Relaxed structures: P63/mmc Na3As(10-10) on Pnma ScAlO3(110)

1 cell of Na3As(10-10) on 1 of ScAlO3(110), with [1-210] along [001]; the film is strained by −0.5% and −1.7% in the plane and +0.9% along its normal. The learned potential PET-MAD placed the film on the substrate, for up to three pairs of terminations. DFT then relaxed up to 6 Å on each side of the interface, with the rest of the substrate held and the rest of the film rigid, and the same atoms of each slab alone.

The interface (18 Al, 12 As, 36 Na, 54 O and 18 Sc atoms), relaxed in r2SCAN+rVV10:
138
Lattice="4.9255 0 0 0 8.8816 0 0 0 60.48" pbc="T T F"
O 2.222 8.846 7.355
Sc 2.658 1.879 7.539
O 4.632 1.795 7.7
O 3.269 3.928 7.972
Al 4.838 3.369 8.694
Al 2.444 7.834 8.724
O 1.549 2.369 9.189
O 0.601 4.911 9.327
Sc 0.146 0.689 9.422
O 3.297 6.521 9.531
O 0.899 7.657 9.593
Sc 2.523 4.582 9.748
O 3.107 0.279 9.814
O 4.035 2.71 10.194
Al 4.898 6.27 10.502
Al 2.482 1.861 10.776
O 0.993 0.883 11.282
O 1.874 3.455 11.533
Sc 2.352 7.919 11.486
O 3.973 5.014 11.639
O 1.473 6.071 11.722
O 4.327 7.622 11.877
Sc 4.834 3.153 12.063
O 3.418 1.281 12.255
Al 2.46 4.788 12.728
Al 4.923 0.325 12.784
O 1.522 8.266 13.338
Sc 0.104 6.443 13.531
O 0.585 1.919 13.645
O 3.404 3.487 13.804
O 0.941 4.528 13.849
O 3.048 6.096 14.008
Sc 2.567 1.573 14.122
O 3.984 8.63 14.315
Al 0 3.24 14.883
Al 2.463 7.68 14.883
O 0.941 6.73 15.45
Sc 2.359 4.907 15.644
O 1.878 0.383 15.757
O 3.984 1.951 15.916
O 1.522 2.992 15.961
O 4.34 4.56 16.121
Sc 4.822 0.036 16.234
O 3.404 7.094 16.427
Al 2.463 1.703 16.995
Al 0 6.144 16.995
O 1.522 5.194 17.563
Sc 0.104 3.37 17.756
O 0.585 7.729 17.869
O 3.404 0.415 18.028
O 0.941 1.456 18.074
O 3.048 3.023 18.233
Sc 2.567 7.382 18.346
O 3.984 5.558 18.539
Al 0 0.167 19.107
Al 2.463 4.608 19.107
O 0.941 3.658 19.675
Sc 2.359 1.834 19.868
O 1.878 6.193 19.981
O 3.984 7.76 20.141
O 1.522 8.802 20.186
O 4.34 1.488 20.345
Sc 4.822 5.846 20.459
O 3.404 4.022 20.652
Al 0.007 3.08 21.21
Al 2.465 7.502 21.26
O 1.511 2.123 21.74
Sc 0.09 0.265 21.933
O 0.6 4.673 22.109
O 3.45 6.219 22.266
O 0.957 7.28 22.366
Sc 2.573 4.362 22.497
O 3.046 8.842 22.455
O 3.943 2.505 22.707
Al 2.447 1.552 23.25
Al 0.018 6.009 23.51
O 0.881 0.707 23.815
O 1.816 3.142 24.133
Sc 2.38 7.734 24.198
O 4.029 4.595 24.388
O 1.634 5.776 24.493
Sc 4.801 2.672 24.559
O 4.297 7.375 24.644
O 3.369 1.025 24.838
Al 2.476 4.417 25.248
Al 0.04 0.041 25.302
O 1.602 8.346 26.008
O 0.268 1.613 26.348
Sc 2.267 1.442 26.716
O 2.621 3.462 26.667
Na 2.216 6.678 27.304
Na 4.666 3.243 27.908
Na 0.015 8.766 28.59
As 4.746 5.956 28.696
Na 2.304 4.274 29.141
As 2.466 1.309 29.448
Na 2.437 7.266 30.202
Na 4.903 1.755 31.102
Na 4.876 5.795 31.472
Na 2.42 0.207 32.899
Na 2.422 3.203 32.901
As 2.421 6.146 32.933
As 4.884 1.705 34.329
Na 4.883 4.645 34.362
Na 4.885 7.646 34.362
Na 2.421 1.706 35.809
Na 2.421 6.146 35.831
Na 4.883 0.207 37.276
Na 4.885 3.203 37.279
As 4.884 6.146 37.31
As 2.421 1.705 38.707
Na 2.42 4.645 38.74
Na 2.422 7.646 38.739
Na 4.884 1.706 40.186
Na 4.884 6.146 40.208
Na 2.42 0.207 41.654
Na 2.422 3.203 41.656
As 2.421 6.146 41.687
As 4.884 1.705 43.084
Na 4.883 4.645 43.117
Na 4.885 7.646 43.117
Na 2.421 1.706 44.563
Na 2.421 6.146 44.585
Na 4.883 0.207 46.031
Na 4.885 3.203 46.033
As 4.884 6.146 46.065
As 2.421 1.705 47.461
Na 2.42 4.645 47.494
Na 2.422 7.646 47.494
Na 4.881 1.698 48.879
Na 4.885 6.14 49.017
Na 2.419 0.204 50.365
Na 2.415 3.204 50.367
As 2.421 6.145 50.582
As 4.88 1.704 51.734
Na 4.878 4.593 51.855
Na 4.887 7.698 51.857
Na 2.416 1.708 53.242

The strained slab of P63/mmc Na3As(10-10) alone (12 As and 36 Na atoms), relaxed in r2SCAN+rVV10:
48
Lattice="4.9255 0 0 0 8.8816 0 0 0 40.32" pbc="T T F"
Na 2.478 6.157 7.115
Na 0.019 0.161 8.502
Na 0.023 3.266 8.502
As 0.017 6.153 8.623
As 2.485 1.713 9.776
Na 2.482 4.654 9.993
Na 2.483 7.653 9.991
Na 0.023 1.71 11.34
Na 0.021 6.151 11.478
Na 2.484 0.218 12.862
Na 2.485 3.214 12.864
As 2.485 6.156 12.895
As 0.022 1.716 14.292
Na 0.021 4.656 14.325
Na 0.023 7.657 14.324
Na 2.485 1.716 15.771
Na 2.485 6.157 15.793
Na 0.021 0.218 17.239
Na 0.023 3.214 17.241
As 0.022 6.156 17.272
As 2.485 1.716 18.669
Na 2.484 4.656 18.702
Na 2.486 7.657 18.702
Na 0.022 1.716 20.148
Na 0.022 6.157 20.171
Na 2.484 0.218 21.616
Na 2.485 3.214 21.618
As 2.485 6.156 21.65
As 0.022 1.716 23.047
Na 0.021 4.656 23.079
Na 0.023 7.657 23.079
Na 2.485 1.716 24.526
Na 2.485 6.157 24.548
Na 0.021 0.218 25.993
Na 0.023 3.214 25.995
As 0.022 6.156 26.027
As 2.485 1.716 27.424
Na 2.484 4.656 27.457
Na 2.486 7.657 27.456
Na 0.019 1.709 28.842
Na 0.023 6.151 28.979
Na 2.482 0.215 30.327
Na 2.479 3.215 30.33
As 2.485 6.156 30.545
As 0.018 1.715 31.696
Na 0.016 4.604 31.817
Na 0.025 7.709 31.819
Na 2.479 1.719 33.205

The interface (18 Al, 12 As, 36 Na, 54 O and 18 Sc atoms), relaxed in r2SCAN+rVV10:
138
Lattice="4.9255 0 0 0 8.8816 0 0 0 60.48" pbc="T T F"
O 1.853 6.829 7.143
Sc 0.083 6.394 7.637
O 4.201 8.263 7.587
O 3.869 4.434 7.734
Al 2.651 7.757 8.395
Al 0.103 3.493 8.628
O 1.282 2.21 8.74
Sc 0.035 0.516 9.115
O 0.82 5.021 9.245
O 3.518 6.539 9.454
O 1.039 7.615 9.509
O 2.977 0.311 9.587
Sc 2.766 4.671 9.551
O 3.895 2.799 9.844
Al 2.361 1.868 10.409
Al 0.09 6.303 10.52
O 0.885 0.933 11.053
O 1.83 3.464 11.248
Sc 2.368 8.005 11.272
O 4.013 4.973 11.464
O 1.533 6.104 11.627
O 4.342 7.624 11.719
Sc 4.799 3.058 11.835
O 3.37 1.282 12.01
Al 2.453 4.769 12.545
Al 4.916 0.327 12.588
O 1.522 8.266 13.149
Sc 0.104 6.443 13.342
O 0.585 1.919 13.455
O 3.404 3.487 13.615
O 0.941 4.528 13.66
O 3.048 6.096 13.819
Sc 2.567 1.573 13.933
O 3.984 8.63 14.126
Al 0 3.24 14.694
Al 2.463 7.68 14.694
O 0.941 6.73 15.261
Sc 2.359 4.907 15.454
O 1.878 0.383 15.568
O 3.984 1.951 15.727
O 1.522 2.992 15.772
O 4.34 4.56 15.932
Sc 4.822 0.036 16.045
O 3.404 7.094 16.238
Al 2.463 1.703 16.806
Al 0 6.144 16.806
O 1.522 5.194 17.373
Sc 0.104 3.37 17.567
O 0.585 7.729 17.68
O 3.404 0.415 17.839
O 0.941 1.456 17.885
O 3.048 3.023 18.044
Sc 2.567 7.382 18.157
O 3.984 5.558 18.35
Al 0 0.167 18.918
Al 2.463 4.608 18.918
O 0.941 3.658 19.486
Sc 2.359 1.834 19.679
O 1.878 6.193 19.792
O 3.984 7.76 19.951
O 1.522 8.802 19.997
O 4.34 1.488 20.156
Sc 4.822 5.846 20.27
O 3.404 4.022 20.463
Al 0.007 3.077 21.025
Al 2.466 7.508 21.059
O 1.56 2.127 21.589
Sc 0.125 0.336 21.76
O 0.569 4.653 21.902
O 3.375 6.195 22.029
O 0.898 7.289 22.137
Sc 2.546 4.267 22.348
O 3.105 8.807 22.353
O 4.034 2.448 22.547
Al 2.558 1.522 23.187
Al 4.82 5.949 23.159
O 1.024 0.594 23.688
O 1.925 3.057 24.027
Sc 2.205 7.575 23.966
O 3.841 4.62 24.072
O 1.403 5.714 24.179
Sc 4.863 2.87 24.477
O 4.125 7.234 24.455
O 3.675 1.168 24.867
Al 4.876 8.78 24.942
Al 2.258 4.49 25.209
O 1.238 7.952 25.761
O 0.701 3.96 26.063
Sc 4.896 5.909 26.24
O 3.023 5.358 26.513
Na 2.525 7.66 27.51
Na 0.269 3.372 28.286
As 0.17 6.581 28.807
Na 2.686 4.926 28.904
Na 0.194 0.522 29.044
As 2.671 2.023 29.858
Na 2.667 7.891 30.481
Na 0.202 2.38 31.494
Na 0.195 6.247 31.627
Na 2.659 0.805 33.09
Na 2.661 3.801 33.092
As 2.66 6.744 33.123
As 0.197 2.303 34.52
Na 0.196 5.243 34.553
Na 0.198 8.244 34.552
Na 2.66 2.303 35.999
Na 2.66 6.744 36.021
Na 0.197 0.805 37.467
Na 0.198 3.801 37.469
As 0.198 6.744 37.501
As 2.66 2.303 38.897
Na 2.659 5.243 38.93
Na 2.661 8.244 38.93
Na 0.197 2.303 40.376
Na 0.198 6.744 40.399
Na 2.659 0.805 41.844
Na 2.661 3.801 41.846
As 2.66 6.744 41.878
As 0.197 2.303 43.275
Na 0.196 5.243 43.307
Na 0.198 8.244 43.307
Na 2.66 2.303 44.754
Na 2.66 6.744 44.776
Na 0.197 0.805 46.222
Na 0.198 3.801 46.224
As 0.198 6.744 46.255
As 2.66 2.303 47.652
Na 2.659 5.243 47.685
Na 2.661 8.244 47.684
Na 0.195 2.296 49.07
Na 0.198 6.738 49.207
Na 2.658 0.802 50.555
Na 2.654 3.802 50.558
As 2.66 6.743 50.773
As 0.194 2.302 51.924
Na 0.191 5.191 52.045
Na 0.2 8.296 52.047
Na 2.655 2.306 53.433
